Relaxed structures: Fm-3m ZrC(100) on I4/mcm Zr2Ni(211)

8 cells of ZrC(100) on 2 of Zr2Ni(211), with [010] along [11-3]; the film is strained by +0.9% and −3.5% in the plane and +0.7% along its normal. The learned potential PET-MAD placed the film on the substrate, for up to three pairs of terminations. DFT then relaxed up to 6 Å on each side of the interface, with the rest of the substrate held and the rest of the film rigid, and the same atoms of each slab alone.

The interface (40 C, 20 Ni and 80 Zr atoms), relaxed in r2SCAN+rVV10:
140
Lattice="3.9083 8.1971 0 -10.5181 0 0 0 0 35.84" pbc="T T F"
Ni -3.359 7.766 6.612
Ni 1.9 7.766 6.612
Zr -4.622 3.438 6.794
Zr 0.637 3.438 6.794
Zr -9.903 0.078 7.115
Zr -4.644 0.078 7.115
Zr -7.339 5.47 7.123
Zr -2.08 5.47 7.123
Zr -7.321 2.168 7.522
Zr -2.062 2.168 7.522
Ni -4.754 5.888 7.616
Ni 0.505 5.888 7.616
Ni -5.99 4.052 8.944
Ni -0.731 4.052 8.944
Zr -3.33 7.822 9.151
Zr 1.929 7.822 9.151
Zr -4.62 1.715 9.535
Zr 0.639 1.715 9.535
Zr -3.36 4.481 9.612
Zr 1.899 4.481 9.612
Zr -5.992 6.596 9.993
Zr -0.733 6.596 9.993
Ni -7.258 2.169 10.241
Ni -1.999 2.169 10.241
Ni -8.564 0.291 11.501
Ni -3.305 0.291 11.501
Zr -5.93 4.066 11.718
Zr -0.671 4.066 11.718
Zr -3.329 6.166 12.113
Zr 1.93 6.166 12.113
Zr -5.934 0.727 12.152
Zr -0.675 0.727 12.152
Zr -8.592 2.828 12.547
Zr -3.333 2.828 12.547
Ni -5.977 6.597 12.756
Ni -0.693 6.616 12.78
Ni -7.246 4.717 14.075
Ni -1.982 4.735 14.058
Zr -8.569 0.262 14.174
Zr -3.286 0.317 14.301
Zr -0.542 2.491 14.556
Zr -4.652 5.033 14.649
Zr -6.013 2.313 14.666
Zr 0.653 5.279 14.736
Zr -2.143 7.185 15.061
Zr 3.222 7.223 15.133
Ni -3.25 2.805 15.279
Ni -8.434 2.902 15.312
Ni -9.674 1.086 16.424
Ni -4.844 0.587 16.642
Zr -1.927 4.653 16.869
Zr -7.086 4.725 17.008
Zr -1.636 1.622 17.079
Zr -4.787 6.456 17.129
Zr -7.391 1.219 17.439
Zr 0.72 7.025 17.427
Zr -4.7 2.892 17.527
Zr 0.8 3.698 17.462
Ni -2.321 6.878 17.929
Ni 3.639 7.901 17.981
C -1.251 3.265 18.812
C -5.562 5.125 18.959
C 1.741 4.212 19.617
C -7.601 1.166 19.785
C -4.444 2.268 19.776
Zr -3.471 4.289 19.827
C -2.491 6.317 19.764
C 0.629 7.305 19.771
C -0.201 0.079 19.85
Zr -5.399 0.214 19.879
Zr -2.349 1.144 19.883
Zr 0.8 2.092 19.874
Zr -6.656 3.228 19.887
Zr -0.403 5.264 19.87
Zr 2.686 6.255 19.874
Zr -4.627 7.327 19.912
C -5.437 0.159 22.141
C -2.329 1.179 22.121
C 0.764 2.19 22.127
C -6.617 3.241 22.137
C -3.488 4.26 22.129
C -0.388 5.249 22.125
C 2.746 6.261 22.137
C -4.656 7.3 22.134
Zr -0.2 0.128 22.177
Zr -7.576 1.169 22.194
Zr -4.463 2.219 22.174
Zr 1.75 4.229 22.195
Zr -2.514 6.297 22.179
Zr 0.587 7.313 22.189
Zr -1.358 3.214 22.297
Zr -5.643 5.269 22.294
Zr -5.451 0.144 24.537
C -0.192 0.144 24.537
C -7.592 1.168 24.537
Zr -2.333 1.168 24.537
C -4.474 2.193 24.537
Zr 0.785 2.193 24.537
Zr -6.615 3.218 24.537
C -1.356 3.218 24.537
Zr -3.497 4.242 24.537
C 1.762 4.242 24.537
C -5.638 5.267 24.537
Zr -0.379 5.267 24.537
C -2.52 6.291 24.537
Zr 2.739 6.291 24.537
Zr -4.661 7.316 24.537
C 0.598 7.316 24.537
C -5.454 0.143 26.91
Zr -0.193 0.144 26.869
Zr -7.593 1.169 26.869
C -2.336 1.168 26.91
Zr -4.475 2.193 26.869
C 0.782 2.192 26.91
C -6.618 3.217 26.91
Zr -1.357 3.218 26.869
C -3.5 4.242 26.91
Zr 1.761 4.243 26.869
Zr -5.639 5.267 26.869
C -0.382 5.266 26.91
Zr -2.521 6.292 26.869
C 2.736 6.291 26.91
C -4.664 7.316 26.91
Zr 0.597 7.316 26.869
Zr -5.454 0.144 29.18
Zr -2.336 1.168 29.18
Zr 0.783 2.193 29.18
Zr -6.617 3.218 29.18
Zr -3.499 4.242 29.18
Zr -0.381 5.267 29.18
Zr 2.737 6.292 29.18
Zr -4.663 7.316 29.18
C -0.192 0.142 29.259
C -7.592 1.167 29.259
C -4.474 2.191 29.259
C -1.356 3.216 29.259
C 1.762 4.241 29.259
C -5.638 5.265 29.259
C -2.52 6.29 29.259
C 0.599 7.314 29.259

The strained slab of Fm-3m ZrC(100) alone (40 C and 40 Zr atoms), relaxed in r2SCAN+rVV10:
80
Lattice="3.9083 8.1971 0 -10.5181 0 0 0 0 23.04" pbc="T T F"
C -0.17 0.144 6.802
C -7.57 1.168 6.802
C -4.452 2.193 6.802
C -1.334 3.217 6.802
C 1.784 4.242 6.802
C -5.616 5.267 6.802
C -2.498 6.291 6.802
C 0.62 7.316 6.802
Zr -5.433 0.146 6.868
Zr -2.315 1.171 6.868
Zr 0.803 2.196 6.868
Zr -6.596 3.22 6.868
Zr -3.478 4.245 6.868
Zr -0.36 5.27 6.868
Zr 2.758 6.294 6.868
Zr -4.642 7.319 6.868
C -5.431 0.145 9.133
C -2.313 1.17 9.133
C 0.805 2.195 9.133
C -6.595 3.219 9.133
C -3.477 4.244 9.133
C -0.359 5.269 9.133
C 2.759 6.293 9.133
C -4.641 7.318 9.133
Zr -0.172 0.146 9.175
Zr -7.572 1.17 9.175
Zr -4.454 2.195 9.175
Zr -1.336 3.22 9.175
Zr 1.782 4.244 9.175
Zr -5.618 5.269 9.175
Zr -2.5 6.293 9.175
Zr 0.618 7.318 9.175
Zr -5.431 0.146 11.521
C -0.172 0.146 11.521
C -7.572 1.17 11.521
Zr -2.313 1.17 11.521
C -4.454 2.195 11.521
Zr 0.805 2.195 11.521
Zr -6.595 3.22 11.521
C -1.336 3.22 11.521
Zr -3.477 4.244 11.521
C 1.782 4.244 11.521
C -5.618 5.269 11.521
Zr -0.359 5.269 11.521
C -2.5 6.293 11.521
Zr 2.759 6.293 11.521
Zr -4.641 7.318 11.521
C 0.618 7.318 11.521
C -5.434 0.145 13.894
Zr -0.173 0.146 13.853
Zr -7.573 1.171 13.853
C -2.316 1.17 13.894
Zr -4.455 2.195 13.853
C 0.802 2.194 13.894
C -6.598 3.219 13.894
Zr -1.337 3.22 13.853
C -3.48 4.244 13.894
Zr 1.781 4.245 13.853
Zr -5.619 5.269 13.853
C -0.362 5.268 13.894
Zr -2.501 6.294 13.853
C 2.756 6.293 13.894
C -4.644 7.318 13.894
Zr 0.617 7.319 13.853
Zr -5.434 0.146 16.164
C -0.172 0.144 16.243
C -7.572 1.169 16.243
Zr -2.316 1.17 16.164
C -4.454 2.193 16.243
Zr 0.803 2.195 16.164
Zr -6.598 3.22 16.164
C -1.336 3.218 16.243
Zr -3.48 4.244 16.164
C 1.782 4.243 16.243
C -5.618 5.267 16.243
Zr -0.361 5.269 16.164
C -2.5 6.292 16.243
Zr 2.757 6.293 16.164
Zr -4.643 7.318 16.164
C 0.619 7.316 16.243

The interface (40 C, 20 Ni and 80 Zr atoms), relaxed in r2SCAN+rVV10:
140
Lattice="3.9083 8.1971 0 -10.5181 0 0 0 0 38.4" pbc="T T F"
Ni -6.174 1.471 7.428
Ni -0.915 1.471 7.428
Ni -3.372 7.75 8.461
Ni 1.887 7.75 8.461
Zr -4.686 3.38 8.654
Zr 0.573 3.38 8.654
Zr -9.904 0.15 8.976
Zr -4.645 0.15 8.976
Zr -7.317 5.499 9.021
Zr -2.058 5.499 9.021
Zr -7.321 2.138 9.504
Zr -2.062 2.138 9.504
Ni -4.721 5.9 9.486
Ni 0.538 5.9 9.486
Ni -5.995 4.052 10.814
Ni -0.736 4.052 10.814
Zr -3.32 7.776 11.084
Zr 1.939 7.776 11.084
Zr -4.632 1.705 11.487
Zr 0.627 1.705 11.487
Zr -3.368 4.488 11.521
Zr 1.891 4.488 11.521
Zr -5.993 6.577 11.891
Zr -0.734 6.577 11.891
Ni -7.269 2.171 12.179
Ni -2.01 2.171 12.179
Ni -8.564 0.291 13.417
Ni -3.305 0.291 13.417
Zr -5.93 4.066 13.634
Zr -0.671 4.066 13.634
Zr -3.329 6.166 14.029
Zr 1.93 6.166 14.029
Zr -5.934 0.727 14.068
Zr -0.675 0.727 14.068
Zr -3.339 2.869 14.419
Zr -8.619 2.854 14.473
Ni -5.942 6.613 14.655
Ni -0.698 6.579 14.677
Ni -1.972 4.668 15.908
Ni -7.322 4.804 16.002
Zr -3.235 0.261 16.101
Zr -8.573 0.349 16.232
Zr -6.028 2.449 16.459
Zr -4.678 5.129 16.61
Zr -0.604 2.31 16.684
Zr 0.576 5.385 16.822
Zr -2.223 7.282 16.825
Zr 3.411 7.245 16.947
Ni -3.233 2.732 17.045
Ni -8.536 3.054 17.234
Ni -4.569 0.944 18.189
Zr -2.082 4.367 18.583
Ni -9.921 0.805 18.973
Zr -7.297 5.038 19.044
Zr -2.042 0.547 19.127
Zr -7.348 1.693 19.152
Zr -4.542 3.145 19.235
Zr -4.365 6.614 19.214
Zr -0.944 7.04 19.338
Zr 0.544 3.558 19.353
C -9.224 1.409 20.727
C -1.943 0.246 21.407
C -6.189 2.296 21.372
C -3.137 3.311 21.366
C 0.022 4.315 21.498
C -7.361 5.392 21.459
C -4.291 6.452 21.489
Zr -6.432 7.461 21.543
Zr -4.113 1.234 21.626
Zr -1.049 2.319 21.605
Zr 1.033 6.351 21.627
C -1.155 7.382 21.551
Zr -7.133 0.221 21.684
Zr -8.292 3.321 21.699
Zr -5.271 4.398 21.697
Zr -2.162 5.341 21.656
C -6.415 7.456 23.842
C -7.205 0.258 23.899
Zr -1.937 0.252 23.935
C -4.083 1.272 23.88
C -0.966 2.295 23.863
C -8.357 3.312 23.92
Zr 0.015 4.336 23.94
C -5.254 4.361 23.902
Zr -7.386 5.393 23.949
C -2.137 5.363 23.89
C 1.004 6.39 23.869
Zr -9.347 1.277 24.03
Zr -6.218 2.298 23.969
Zr -3.117 3.32 23.961
Zr -4.28 6.417 23.952
Zr -1.135 7.406 23.954
Zr -7.202 0.252 26.287
C -1.942 0.252 26.287
C -9.342 1.277 26.287
Zr -4.083 1.277 26.287
C -6.224 2.302 26.287
Zr -0.966 2.302 26.287
Zr -8.366 3.326 26.287
C -3.106 3.326 26.287
Zr -5.247 4.351 26.287
C 0.012 4.351 26.287
C -7.388 5.375 26.287
Zr -2.129 5.375 26.287
C -4.27 6.4 26.287
Zr 0.989 6.4 26.287
Zr -6.411 7.425 26.287
C -1.152 7.425 26.287
Zr -1.944 0.253 28.619
Zr -9.344 1.277 28.619
Zr -6.226 2.302 28.619
Zr -3.107 3.327 28.619
Zr 0.011 4.351 28.619
Zr -7.389 5.376 28.619
Zr -4.271 6.401 28.619
Zr -1.153 7.425 28.619
C -7.204 0.252 28.66
C -4.086 1.276 28.66
C -0.968 2.301 28.66
C -8.368 3.326 28.66
C -5.25 4.35 28.66
C -2.132 5.375 28.66
C 0.986 6.4 28.66
C -6.414 7.424 28.66
Zr -7.204 0.252 30.93
Zr -4.086 1.277 30.93
Zr -0.968 2.302 30.93
Zr -8.368 3.326 30.93
Zr -5.25 4.351 30.93
Zr -2.132 5.376 30.93
Zr 0.986 6.4 30.93
Zr -6.414 7.425 30.93
C -1.942 0.251 31.01
C -9.342 1.275 31.01
C -6.224 2.3 31.01
C -3.106 3.325 31.01
C 0.012 4.349 31.01
C -7.388 5.374 31.01
C -4.27 6.399 31.01
C -1.152 7.423 31.01

The interface (40 C, 20 Ni and 80 Zr atoms), relaxed in r2SCAN+rVV10:
140
Lattice="3.9083 8.1971 0 -10.5181 0 0 0 0 35.84" pbc="T T F"
Zr -2.04 7.164 6.603
Zr 3.219 7.164 6.603
Zr -8.798 1.089 6.92
Zr -3.538 1.089 6.92
Zr -7.115 3.687 6.95
Zr -1.856 3.687 6.95
Zr -4.748 5.96 7.382
Zr 0.511 5.96 7.382
Ni -6.134 1.367 7.45
Ni -0.875 1.367 7.45
Ni -3.438 7.777 8.734
Ni 1.821 7.777 8.734
Zr -4.615 3.397 8.918
Zr 0.644 3.397 8.918
Zr -7.265 5.419 9.293
Zr -2.006 5.419 9.293
Zr -9.944 0.04 9.418
Zr -4.685 0.04 9.418
Zr -7.314 2.175 9.767
Zr -2.055 2.175 9.767
Ni -4.662 5.922 10.043
Ni 0.597 5.922 10.043
Ni -5.957 4.043 11.289
Ni -0.698 4.043 11.289
Zr -3.331 7.836 11.473
Zr 1.928 7.836 11.473
Zr -4.632 1.741 11.897
Zr 0.627 1.741 11.897
Zr -3.329 4.5 11.936
Zr 1.93 4.5 11.936
Zr -5.987 6.6 12.331
Zr -0.728 6.6 12.331
Ni -7.261 2.178 12.548
Ni -2.002 2.178 12.548
Ni -8.573 0.363 13.754
Ni -3.241 0.288 13.896
Zr -5.878 3.965 13.924
Zr -0.73 4.126 14.052
Zr -3.225 6.292 14.249
Zr 1.851 6.203 14.346
Zr -0.737 0.848 14.595
Zr -5.876 0.759 14.66
Zr -8.699 2.847 14.859
Ni -5.944 6.691 14.897
Zr -3.397 2.667 15.086
Ni -0.549 6.662 15.243
Ni -7.293 4.839 15.948
Zr -8.659 0.367 16.367
Ni -1.869 5.019 16.369
Zr -4.411 5.221 16.468
Zr 1.088 8.093 16.871
Zr -6.299 2.812 17.081
Zr -0.997 2.807 17.054
Zr 1.032 4.95 17.405
Zr -2.134 7.315 17.46
Zr -6.695 6.509 17.565
Ni -4.502 1.324 17.795
Ni -3.406 3.477 17.894
Ni -0.515 0.682 18.037
Ni -8.701 2.237 18.031
C -0.103 7.967 19.07
C -5.097 2.895 19.241
C -2.027 3.848 19.681
C -3.105 7.033 19.691
Zr -4.153 5.007 19.836
C 1.1 4.957 19.762
C -6.292 6.027 19.781
Zr -6.144 0.916 19.898
C -0.84 0.854 19.885
Zr -2.935 1.819 19.875
C -8.208 1.917 19.865
Zr -7.285 3.993 19.884
Zr -1.028 5.908 19.865
Zr 2.059 7.005 19.899
Zr -5.243 8.053 19.896
Zr 0.134 2.906 19.979
C -6.075 0.874 22.139
C -7.247 3.949 22.134
C -4.143 4.956 22.11
C -1.029 5.985 22.118
Zr -0.839 0.85 22.21
Zr -8.228 1.9 22.203
C -3.001 1.873 22.151
C 0.128 2.914 22.19
Zr -2.023 3.925 22.204
Zr 1.104 4.972 22.212
Zr -6.274 5.992 22.195
Zr -3.15 7.008 22.197
C 2.067 7.016 22.164
C -5.283 8.035 22.154
Zr -5.108 2.916 22.259
Zr -0.055 8.034 22.287
Zr -6.097 0.864 24.548
C -0.838 0.864 24.548
C -8.238 1.888 24.548
Zr -2.979 1.888 24.548
C -5.12 2.913 24.548
Zr 0.139 2.913 24.548
Zr -7.261 3.938 24.548
C -2.002 3.938 24.548
Zr -4.143 4.962 24.548
C 1.116 4.962 24.548
C -6.284 5.987 24.548
Zr -1.024 5.987 24.548
C -3.166 7.011 24.548
Zr 2.094 7.011 24.548
Zr -5.306 8.036 24.548
C -0.048 8.036 24.548
C -6.1 0.863 26.921
Zr -0.839 0.864 26.88
Zr -8.239 1.889 26.88
C -2.982 1.888 26.921
Zr -5.121 2.913 26.88
C 0.137 2.912 26.921
C -7.264 3.937 26.921
Zr -2.003 3.938 26.88
C -4.145 4.962 26.921
Zr 1.115 4.963 26.88
Zr -6.285 5.987 26.88
C -1.027 5.986 26.921
Zr -3.167 7.012 26.88
C 2.091 7.011 26.921
C -5.309 8.036 26.921
Zr -0.048 8.037 26.88
Zr -6.099 0.864 29.191
Zr -2.981 1.888 29.191
Zr 0.137 2.913 29.191
Zr -7.263 3.938 29.191
Zr -4.145 4.962 29.191
Zr -1.027 5.987 29.191
Zr 2.091 7.012 29.191
Zr -5.309 8.036 29.191
C -0.837 0.862 29.27
C -8.237 1.887 29.27
C -5.119 2.911 29.27
C -2.001 3.936 29.27
C 1.117 4.961 29.27
C -6.283 5.985 29.27
C -3.165 7.01 29.27
C -0.047 8.035 29.27
